Relaxed surfaces of Ba3HfTa2Se9 (P63/mmc)

Miller indices refer to the conventional cell with roughly a = 7.2 Å, c = 18.0 Å. A slab's termination, or an adsorbate's site, needn't be the most stable one. Unless it was free, the lattice is the bulk crystal's, which may come from another functional.

A (10-10) slab (12 Ba, 4 Hf, 36 Se and 8 Ta atoms), relaxed in r2SCAN with the first 26 atoms held:
60
Lattice="7.2905 0 0 0 17.9354 0 0 0 28.5443" pbc="T T F"
Se 0 10.488 12.144
Se 0 16.415 12.144
Ta 3.645 3.112 12.168
Ta 3.645 5.856 12.168
Ba 3.645 10.226 12.168
Ba 3.645 16.677 12.168
Se 1.843 1.52 13.208
Se 5.448 1.52 13.208
Se 1.843 7.447 13.208
Se 5.448 7.447 13.208
Se 3.645 13.452 14.214
Hf 0 0 14.272
Ba 0 4.484 14.272
Se 3.645 4.484 14.331
Hf 0 8.968 14.272
Ba 0 13.452 14.272
Se 1.843 10.488 15.336
Se 5.448 10.488 15.336
Se 1.843 16.415 15.336
Se 5.448 16.415 15.336
Ba 3.645 1.259 16.377
Se 0 1.52 16.4
Se 0 7.447 16.4
Ba 3.645 7.709 16.377
Ta 3.645 12.079 16.377
Ta 3.645 14.824 16.377
Se 0 13.472 7.876
Hf 3.645 9.184 8.334
Ba 3.645 13.842 8.503
Se 1.683 10.483 8.783
Se 5.607 10.483 8.783
Se 1.866 16.468 9.046
Se 5.425 16.468 9.046
Se 3.645 7.318 9.871
Ta 0 15.099 9.852
Ta 0 12.248 10.09
Se 3.645 1.601 10.153
Ba 0 1.158 10.34
Ba 0 7.576 10.528
Se 1.754 4.556 11.104
Se 5.537 4.556 11.104
Se 1.879 13.406 11.195
Se 5.412 13.406 11.195
Se 1.879 4.439 17.349
Se 5.412 4.439 17.349
Se 1.754 13.524 17.44
Se 5.537 13.524 17.44
Ba 0 16.544 18.016
Ba 0 10.126 18.204
Se 3.645 10.569 18.392
Ta 0 3.281 18.454
Ta 0 6.131 18.692
Se 3.645 16.286 18.673
Se 1.866 7.5 19.498
Se 5.425 7.5 19.498
Se 1.683 1.515 19.761
Se 5.607 1.515 19.761
Ba 3.645 4.874 20.041
Hf 3.645 0.216 20.211
Se 0 4.504 20.668

A (20-21) slab (24 Ba, 8 Hf, 72 Se and 16 Ta atoms), relaxed in r2SCAN with the first 57 atoms held:
120
Lattice="7.2905 0 0 3.6453 36.4222 0 0 0 29.8484" pbc="T T F"
Ta 7.291 22.701 12.312
Se 7.291 12.163 12.535
Se 3.645 0.034 12.62
Ba 3.645 12.153 12.592
Se 5.488 18.251 12.585
Se 9.093 18.251 12.585
Se 5.518 30.359 12.621
Se 9.063 30.359 12.621
Ba 3.645 36.203 12.552
Se 1.803 9.05 13.126
Se 5.488 9.05 13.126
Ba 7.291 27.006 13.07
Se 3.645 27.267 13.092
Hf 3.645 16.569 13.37
Se 3.645 5.871 13.647
Se 5.488 24.088 13.613
Se 9.093 24.088 13.613
Ba 7.291 6.133 13.67
Se 1.772 2.779 14.118
Se 5.518 2.779 14.118
Ba 3.645 20.985 14.147
Se 3.645 33.105 14.12
Se 1.803 14.888 14.154
Se 5.488 14.888 14.154
Se 7.291 20.975 14.204
Ba 7.291 33.358 14.188
Ta 7.291 10.437 14.427
Ta 3.645 1.24 14.945
Ta 7.291 13.14 14.903
Hf 3.645 25.401 14.924
Ta 3.645 3.943 15.421
Se 7.291 29.827 15.644
Se 1.873 11.601 15.73
Se 5.417 11.601 15.73
Ba 7.291 17.444 15.661
Se 3.645 17.698 15.729
Ba 3.645 29.817 15.701
Se 5.488 35.915 15.695
Se 9.093 35.915 15.695
Ba 3.645 8.247 16.179
Se 7.291 8.509 16.201
Se 5.488 26.714 16.236
Se 9.093 26.714 16.236
Hf 3.645 34.233 16.479
Se 1.843 5.33 16.722
Se 5.448 5.33 16.722
Se 3.645 23.535 16.756
Ba 7.291 23.797 16.779
Se 7.291 14.346 17.229
Se 5.518 20.443 17.227
Se 9.063 20.443 17.227
Se 3.645 2.217 17.314
Ba 7.291 2.227 17.256
Ba 3.645 14.6 17.297
Se 5.488 32.551 17.263
Se 9.093 32.551 17.263
Ta 7.291 28.101 17.536
Se 7.291 33.709 7.984
Se 1.746 3.812 8.066
Se 5.544 3.812 8.066
Ba 3.645 34.177 8.531
Ta 7.291 2.268 9.05
Se 1.77 0.438 9.3
Se 5.52 0.438 9.3
Se 3.645 30.966 9.417
Ta 7.291 4.916 9.526
Ba 7.291 30.925 9.895
Se 3.645 9.942 10.025
Se 5.524 27.803 9.981
Se 9.057 27.803 9.981
Hf 7.291 35.171 10.044
Se 1.768 6.552 10.389
Se 5.523 6.552 10.389
Ba 7.291 9.331 10.445
Se 7.291 24.613 10.617
Ba 3.645 24.847 10.83
Ba 3.645 3.262 10.965
Ta 3.645 28.876 11.015
Se 3.645 15.219 11.112
Se 5.451 21.429 11.053
Se 9.13 21.429 11.053
Se 5.446 33.673 11.226
Se 9.135 33.673 11.226
Se 7.291 3.224 11.347
Hf 3.645 7.952 11.588
Ba 7.291 15.661 11.58
Ta 3.645 31.812 11.843
Ta 7.291 19.996 11.996
Ta 7.291 30.812 17.829
Ta 3.645 18.861 18.032
Hf 7.291 6.373 18.259
Ba 7.291 35.184 18.263
Se 3.645 11.08 18.502
Ta 3.645 21.542 18.514
Se 1.819 17.108 18.653
Se 5.471 17.108 18.653
Ba 7.291 10.855 18.81
Se 3.645 35.55 18.757
Ba 3.645 26.17 18.881
Se 5.475 29.324 18.853
Se 9.106 29.324 18.853
Ba 3.645 5.008 19.393
Se 1.867 7.782 19.485
Se 5.423 7.782 19.485
Se 7.291 26.298 19.535
Se 7.291 4.395 19.832
Hf 7.291 15.483 19.778
Ba 7.291 19.601 19.972
Se 5.322 22.948 20.067
Se 9.259 22.948 20.067
Ta 3.645 9.4 20.34
Se 3.645 19.813 20.447
Se 1.893 13.892 20.552
Se 5.398 13.892 20.552
Hf 7.291 24.174 20.703
Ta 3.645 12.04 20.794
Ba 3.645 16.553 21.337
Se 1.894 10.522 21.789
Se 5.396 10.522 21.789
Se 7.291 16.97 21.874

A (11-23) slab (24 Ba, 8 Hf, 72 Se and 16 Ta atoms), relaxed in r2SCAN with the first 57 atoms held:
120
Lattice="12.6276 0 0 6.3138 21.0064 0 0 0 29.8919" pbc="T T F"
Ba 2.105 6.834 12.489
Se 6.255 0.033 12.612
Ba 12.628 0.033 12.612
Se 1.064 3.522 12.581
Se 7.378 3.502 12.615
Se 8.442 7.057 12.625
Se 9.441 10.562 12.569
Se 14.755 14.015 12.598
Se 7.378 17.55 12.642
Se 13.691 17.571 12.608
Se 15.755 10.51 12.655
Ba 8.418 14.239 12.734
Ta 8.418 1.204 13.326
Hf 12.628 15.313 13.39
Ta 10.523 8.416 13.454
Ba 16.837 16.388 14.045
Se 5.25 13.077 14.137
Se 9.5 20.117 14.125
Se 10.5 2.563 14.154
Se 5.25 6.098 14.198
Se 11.564 6.119 14.164
Ba 6.314 9.587 14.168
Se 12.686 9.587 14.168
Se 11.564 13.056 14.172
Se 10.5 16.611 14.181
Se 15.814 20.064 14.211
Ba 4.209 2.786 14.291
Hf 12.628 3.861 14.946
Ta 10.523 10.759 14.882
Ta 8.418 17.97 15.01
Ba 8.418 4.936 15.601
Se 1.064 1.604 15.728
Se 7.378 1.625 15.693
Se 2.128 5.159 15.737
Se 3.128 8.665 15.681
Se 8.442 12.118 15.711
Se 7.378 15.673 15.72
Se 6.255 19.142 15.724
Ba 12.628 19.142 15.724
Se 9.441 8.612 15.767
Ba 14.732 12.341 15.847
Se 13.691 15.652 15.755
Ta 8.418 20.313 16.438
Hf 6.314 13.416 16.502
Ta 4.209 6.518 16.566
Se 11.564 11.179 17.25
Ba 10.523 14.49 17.157
Se 15.814 18.219 17.237
Se 4.186 0.665 17.267
Se 5.25 4.221 17.276
Se 11.564 4.2 17.311
Se 6.372 7.69 17.28
Ba 12.628 7.69 17.28
Se 5.25 11.158 17.284
Se 16.814 14.714 17.294
Se 9.5 18.166 17.323
Ba 10.523 0.889 17.403
Se 3.239 2.275 7.976
Se 7.547 19.238 8.927
Ta 1.864 0.621 9.145
Se 13.641 5.228 9.205
Se 15.706 11.965 9.377
Se 8.377 15.721 9.65
Se 13.297 19.395 9.582
Se 12.48 1.801 9.764
Ba 6.01 1.594 9.932
Ba 14.616 16.314 9.968
Ta 2.017 3.291 10.145
Hf 6.515 17.164 10.345
Ta 4.428 10.339 10.596
Se 5.112 7.908 10.736
Se 4.91 15.097 10.804
Se 16.884 18.664 10.833
Se 9.28 1.136 10.907
Se 4.277 4.329 11.028
Se 6.444 11.616 11.038
Se 11.698 14.848 10.961
Ba 10.514 18.032 11.04
Se 3.071 0.663 11.232
Se 11.849 8.06 11.21
Ba 10.956 4.865 11.277
Ba 12.661 11.537 11.461
Ta 14.75 19.896 11.711
Ta 4.243 12.772 11.769
Hf 6.255 5.776 12.012
Hf 6.295 1.968 18.144
Ta 4.183 8.845 18.205
Ta 14.702 16.087 18.206
Ba 2.234 3.22 18.484
Ba 6.02 17.082 18.525
Se 13.928 20.746 18.584
Se 9.555 6.894 18.665
Ba 8.405 10.738 18.843
Se 12.545 17.219 18.817
Se 7.371 20.941 18.761
Se 8.454 3.343 18.914
Se 13.936 13.611 18.928
Se 7.255 13.872 18.92
Se 3.247 6.587 18.95
Se 14.69 10.06 19.063
Hf 12.403 11.615 19.524
Ta 10.585 4.659 19.679
Ta 14.622 18.412 19.712
Ba 4.239 12.557 19.878
Ba 6.435 5.879 19.96
Se 5.621 9.281 20.286
Se 10.523 12.99 20.283
Ba 10.535 20.131 20.331
Se 12.749 5.871 20.393
Se 15.868 16.31 20.444
Se 5.257 2.261 20.513
Se 16.876 19.665 20.661
Se 11.489 2.456 20.841
Ta 10.703 7.115 20.81
Hf 12.555 0.135 20.938
Se 11.347 9.485 20.902
Ba 8.36 1.024 21.406
Se 13.33 19.115 21.756
Se 9.348 5.436 21.98
Se 8.031 20.497 22.456
